Relaxed surfaces of SrAlMg2N3 (Pnnm)

Miller indices refer to the conventional cell with roughly a = 5.9 Å, b = 17.9 Å, c = 3.4 Å. A slab's termination, or an adsorbate's site, needn't be the most stable one. Unless it was free, the lattice is the bulk crystal's, which may come from another functional.

A (010) slab (8 Al, 16 Mg, 24 N and 8 Sr atoms), relaxed in r2SCAN:
56
Lattice="6.0075 0 0 0 6.9085 0 0 0 33.2184" pbc="T T F"
Sr 5.951 0.261 7.975
Sr 2.924 4.914 8.072
N 5.025 5.243 9.352
N 1.83 6.811 9.53
N 5.204 1.655 9.698
N 1.911 3.525 9.728
Mg 3.964 0.035 10.215
Al 1.018 1.843 10.176
Mg 4.196 3.383 10.189
Al 0.791 5.136 10.165
N 1.051 1.753 12.037
Mg 2.042 3.512 11.977
N 0.904 5.185 12.028
Mg 1.943 6.886 12.028
Mg 5.045 1.689 12.169
N 3.936 0.002 12.287
N 4.022 3.43 12.283
Mg 4.951 5.191 12.4
Al 3.884 0.051 14.141
Mg 1.091 1.754 14.077
Al 3.92 3.394 14.137
Mg 1.078 5.166 14.092
N 4.898 5.183 14.742
N 4.885 1.718 14.784
N 2.085 0.007 14.858
N 2.113 3.453 14.86
Sr 0 0.001 16.581
Sr 2.986 1.727 16.641
Sr 0 3.455 16.637
Sr 3.021 5.181 16.577
N 3.922 3.461 18.36
N 1.122 5.172 18.435
N 3.895 6.907 18.358
N 1.109 1.728 18.476
Mg 4.929 1.712 19.127
Al 2.124 3.505 19.077
Mg 4.917 5.209 19.141
Al 2.088 6.848 19.081
Mg 1.056 1.736 20.818
N 2.071 3.456 20.932
N 1.985 6.884 20.935
Mg 0.963 5.144 21.049
Mg 3.965 0.057 21.241
N 5.103 1.731 21.19
Mg 4.065 3.432 21.191
N 4.956 5.208 21.181
Mg 2.043 3.49 23.003
Al 4.989 5.297 23.042
Mg 1.811 6.837 23.03
Al 5.217 1.682 23.054
N 4.097 0.071 23.491
N 0.804 5.11 23.52
N 4.177 3.357 23.688
N 0.983 1.788 23.867
Sr 3.084 1.459 25.147
Sr 0.057 3.716 25.243

A (010) slab (4 Al, 8 Mg, 12 N and 4 Sr atoms), relaxed in r2SCAN with the first 14 atoms held:
28
Lattice="3.4542 0 0 0 6.0075 0 0 0 31.4813" pbc="T T F"
Mg 1.727 1.019 11.962
N 0 2.042 12.017
Mg 0 4.023 12.347
N 1.727 5.045 12.293
Mg 0 1.901 14.075
Al 1.727 5.128 14.146
N 0 4.13 14.746
N 1.727 0.913 14.872
Sr 0 0 16.609
Sr 1.727 3.004 16.609
N 1.727 5.094 18.346
N 0 1.878 18.472
Al 1.727 0.88 19.072
Mg 0 4.106 19.143
Sr 1.727 3.01 7.556
Sr 0 6.007 7.888
N 0 3.893 9.371
N 1.727 1.156 9.559
Al 0 2.134 10.168
Mg 1.727 4.841 10.259
N 1.727 0.953 20.909
Mg 0 1.962 21.145
N 0 4.003 21.205
Mg 1.727 5.018 21.303
Al 0 4.003 23.182
Mg 1.727 1.005 23.293
N 0 2.144 23.331
N 1.727 4.878 23.42

A (101) slab (16 Al, 32 Mg, 48 N and 16 Sr atoms), relaxed in r2SCAN:
112
Lattice="6.9298 0 0 0 17.8184 0 0 0 28.4774" pbc="T T F"
N 1.783 4.308 7.878
N 5.248 4.601 7.878
Mg 5.173 2.592 7.982
Mg 1.708 6.318 7.982
Al 1.822 2.554 8.249
Al 5.286 6.355 8.249
N 3.425 1.73 8.741
N 6.89 7.179 8.741
Mg 0.036 4.322 8.833
Mg 3.501 4.587 8.833
N 0.126 1.905 8.912
N 3.591 7.004 8.912
Sr 5.241 9.134 9.547
Sr 1.776 17.593 9.547
Sr 1.792 9.046 9.654
Sr 5.257 17.682 9.654
Mg 6.91 12.896 10.736
Mg 3.445 13.832 10.736
Mg 3.458 2.483 10.806
N 0.08 4.327 10.836
N 3.545 4.582 10.836
Mg 6.923 6.427 10.806
N 3.552 10.5 10.812
N 0.087 16.228 10.812
Al 0.134 2.449 10.866
Al 3.599 6.461 10.866
N 6.819 10.746 10.876
N 3.354 15.981 10.876
N 5.139 13.224 11.575
N 1.675 13.504 11.575
N 1.704 1.707 11.7
N 5.169 7.202 11.7
Al 5.047 11.321 11.684
Al 1.582 15.406 11.684
N 5.342 1.875 11.816
Mg 5.266 4.28 11.804
Mg 1.801 4.629 11.804
N 1.877 7.035 11.816
Mg 1.908 11.406 11.786
Mg 5.373 15.322 11.786
Sr 0.017 8.96 12.718
Sr 3.482 17.767 12.718
Sr 0.033 0.035 12.756
Sr 3.498 8.875 12.756
Mg 1.716 2.528 13.723
Mg 5.18 6.381 13.723
N 5.074 10.825 13.674
Mg 5.179 13.197 13.663
Mg 1.714 13.531 13.663
N 1.609 15.902 13.674
Al 5.325 2.471 13.826
N 5.28 4.331 13.817
N 1.815 4.578 13.817
Al 1.86 6.438 13.826
N 1.83 10.683 13.783
N 5.295 16.044 13.783
N 6.886 1.774 14.694
N 3.421 7.135 14.694
Al 3.39 11.38 14.651
N 3.435 13.24 14.661
N 6.9 13.488 14.661
Al 6.855 15.347 14.651
N 3.641 1.916 14.803
Mg 3.537 4.288 14.814
Mg 0.072 4.622 14.814
N 0.176 6.993 14.803
Mg 0.07 11.437 14.755
Mg 3.535 15.291 14.755
Sr 1.753 8.944 15.722
Sr 5.218 17.784 15.722
Sr 1.768 0.051 15.76
Sr 5.233 8.858 15.76
Mg 6.808 2.496 16.691
Mg 3.343 6.413 16.691
N 3.373 10.784 16.662
Mg 3.45 13.189 16.674
Mg 6.915 13.538 16.674
N 6.838 15.944 16.662
Al 3.668 2.412 16.794
Al 0.204 6.497 16.794
N 0.082 10.616 16.777
N 3.547 16.112 16.777
N 3.576 4.315 16.902
N 0.111 4.595 16.902
N 1.896 1.837 17.601
N 5.361 7.072 17.601
Al 1.652 11.358 17.612
N 1.705 13.236 17.642
N 5.17 13.492 17.642
Al 5.116 15.37 17.612
N 5.163 1.59 17.665
Mg 1.805 3.986 17.742
Mg 5.27 4.923 17.742
N 1.698 7.319 17.665
Mg 5.258 11.392 17.672
Mg 1.793 15.336 17.672
Sr 6.923 0.136 18.823
Sr 3.458 8.773 18.823
Sr 3.475 0.225 18.931
Sr 0.01 8.684 18.931
N 1.66 10.814 19.565
Mg 1.749 13.232 19.644
Mg 5.214 13.496 19.644
N 5.125 15.914 19.565
N 5.29 10.639 19.737
N 1.825 16.088 19.737
Al 6.894 11.463 20.228
Al 3.429 15.264 20.228
Mg 3.542 11.501 20.495
Mg 0.077 15.227 20.495
N 0.003 13.217 20.6
N 3.468 13.51 20.6

A (100) slab (8 Al, 16 Mg, 24 N and 8 Sr atoms), relaxed in r2SCAN:
56
Lattice="3.4542 0 0 0 17.8184 0 0 0 28.6594" pbc="T T F"
N 0 4.254 7.913
Mg 0 6.291 8.046
Al 0 2.512 8.243
N 1.727 1.74 8.815
Mg 1.727 4.492 8.875
N 1.727 6.986 8.902
Sr 0 9.059 9.55
Sr 0 17.666 9.826
Al 1.727 6.478 10.765
N 1.727 10.477 10.78
Mg 1.727 13.79 10.792
N 1.727 4.592 10.872
Mg 1.727 2.526 11
N 1.727 15.971 11.038
Mg 0 11.416 11.534
N 0 7.066 11.677
N 0 13.518 11.708
N 0 1.701 11.917
Mg 0 4.662 11.861
Al 0 15.394 12.003
Sr 1.727 8.966 12.724
Sr 1.727 0.023 12.909
Al 0 2.466 13.734
Mg 0 13.107 13.764
N 0 16.055 13.758
N 0 4.323 13.852
Mg 0 6.381 13.927
N 0 10.817 13.979
N 1.727 1.908 14.681
Mg 1.727 15.29 14.732
N 1.727 13.233 14.807
Mg 1.727 4.197 14.896
N 1.727 7.146 14.901
Al 1.727 11.375 14.926
Sr 0 8.932 15.751
Sr 0 0.057 15.935
Al 1.727 6.485 16.656
N 1.727 10.61 16.742
Mg 1.727 13.571 16.798
N 1.727 4.609 16.951
N 1.727 15.975 16.982
Mg 1.727 2.506 17.125
N 0 7.062 17.621
Mg 0 11.435 17.659
N 0 13.501 17.788
N 0 1.568 17.88
Mg 0 4.88 17.867
Al 0 15.387 17.894
Sr 1.727 8.757 18.833
Sr 1.727 0.15 19.11
N 0 10.649 19.845
Mg 0 13.402 19.784
N 0 15.895 19.758
Al 1.727 11.421 20.416
Mg 1.727 15.2 20.614
N 1.727 13.163 20.746

A (111) slab (16 Al, 32 Mg, 48 N and 16 Sr atoms), relaxed in r2SCAN with the first 40 atoms held:
112
Lattice="6.9298 0 0 1.7218 18.0682 0 0 0 27.4566" pbc="T T F"
N 3.601 0.503 11.637
Mg 3.509 2.878 11.983
Mg 6.974 3.258 12.046
N 5.114 9.475 12.007
N 1.834 9.334 12.091
Sr 3.486 16.579 12.252
Sr 6.951 16.579 12.252
N 3.417 5.757 12.413
N 7.066 5.615 12.497
Mg 5.207 11.832 12.457
Mg 1.742 12.212 12.521
N 1.649 14.587 12.866
N 5.299 14.694 12.992
Al 3.388 9.902 13.092
Mg 7.046 9.953 13.214
N 3.459 11.723 13.44
N 6.924 11.995 13.486
Mg 6.877 0.853 13.606
Al 3.606 0.765 13.704
Sr 1.764 7.297 13.728
Sr 5.229 7.297 13.728
Al 6.853 13.83 13.753
Mg 3.581 13.741 13.85
N 3.534 2.599 13.971
N 6.999 2.871 14.016
Mg 3.412 4.641 14.243
Al 7.071 4.693 14.364
N 6.882 17.969 14.465
N 1.88 0.007 14.591
Mg 1.787 2.382 14.936
Mg 5.252 2.762 15
N 7.042 8.837 15.044
N 3.392 8.979 14.96
Sr 1.764 16.083 15.205
Sr 5.229 16.083 15.205
N 5.344 5.119 15.45
N 1.695 5.26 15.366
Mg 3.485 11.336 15.41
Mg 6.95 11.716 15.474
N 6.857 14.091 15.819
Mg 3.429 1.786 7.972
N 6.964 3.504 8.127
Al 6.998 1.72 8.224
N 3.489 3.769 8.171
Mg 6.894 5.468 8.506
N 1.671 0.829 8.589
N 5.31 0.976 8.793
Al 3.532 5.44 8.8
Sr 1.743 16.84 9.02
Mg 5.219 3.406 9.082
Mg 1.746 3.635 9.126
Sr 5.207 16.886 9.156
N 5.141 6.115 9.446
N 3.562 10.281 9.411
N 6.849 10.194 9.503
Mg 3.47 12.407 9.54
N 1.848 5.959 9.589
Mg 6.935 12.349 9.551
N 7.027 15.225 10.074
Al 5.193 10.47 10.225
N 3.37 15.244 10.155
Mg 1.753 10.47 10.278
Sr 6.949 7.9 10.47
Sr 3.479 7.957 10.451
N 5.2 12.342 10.515
N 1.737 12.561 10.493
Mg 1.695 1.252 10.728
Al 5.319 1.219 10.787
Al 1.711 14.39 10.808
Mg 5.229 14.312 10.905
N 5.258 3.08 11.066
N 1.788 3.325 11.112
Al 1.856 5.179 11.426
Mg 5.162 5.158 11.355
N 6.879 0.377 11.529
Al 1.68 9.443 15.998
Mg 5.289 9.476 16.03
N 3.58 14.239 16.004
N 1.74 11.272 16.364
N 5.202 11.494 16.429
Mg 5.134 0.301 16.488
Al 1.902 0.207 16.588
Mg 1.823 13.337 16.728
Al 5.148 13.376 16.68
Sr 3.451 6.706 16.788
Sr 7.013 6.779 16.756
N 1.809 2.068 17.004
N 5.321 2.314 17.027
Mg 1.615 4.098 17.068
Al 5.37 4.161 17.294
N 1.885 17.576 17.347
N 5.166 17.448 17.392
Mg 6.992 1.596 17.832
Mg 3.557 2.261 17.912
N 1.669 8.625 17.866
N 3.659 4.532 18.295
N 6.906 4.72 18.349
N 5.324 8.183 18.27
Mg 1.759 10.926 18.327
Sr 6.958 15.771 18.293
Mg 5.231 11.241 18.416
Sr 3.502 15.806 18.394
Al 6.926 9.088 18.726
N 5.147 13.583 18.703
N 1.84 13.765 18.898
Mg 3.524 9.095 18.979
N 6.945 10.779 19.302
N 3.472 11.068 19.332
Al 3.434 12.863 19.25
Mg 7.037 12.79 19.517
Sr 5.293 5.948 19.747
Sr 1.813 4.575 19.956
